Relaxed crystal structures

CdZn4S5 (R3m), relaxed in r2SCAN+rVV10:
{"group": "R3m", "cell": {"a": 3.85, "c": 47.658}, "sites": [["Cd", "3a", 0, 0, 0], ["Zn", "3a", 0, 0, 0.1976], ["Zn", "3a", 0, 0, 0.402], ["Zn", "3a", 0, 0, 0.5953], ["Zn", "3a", 0, 0, 0.7998], ["S", "3a", 0, 0, 0.0528], ["S", "3a", 0, 0, 0.2463], ["S", "3a", 0, 0, 0.4507], ["S", "3a", 0, 0, 0.6438], ["S", "3a", 0, 0, 0.8485]]}
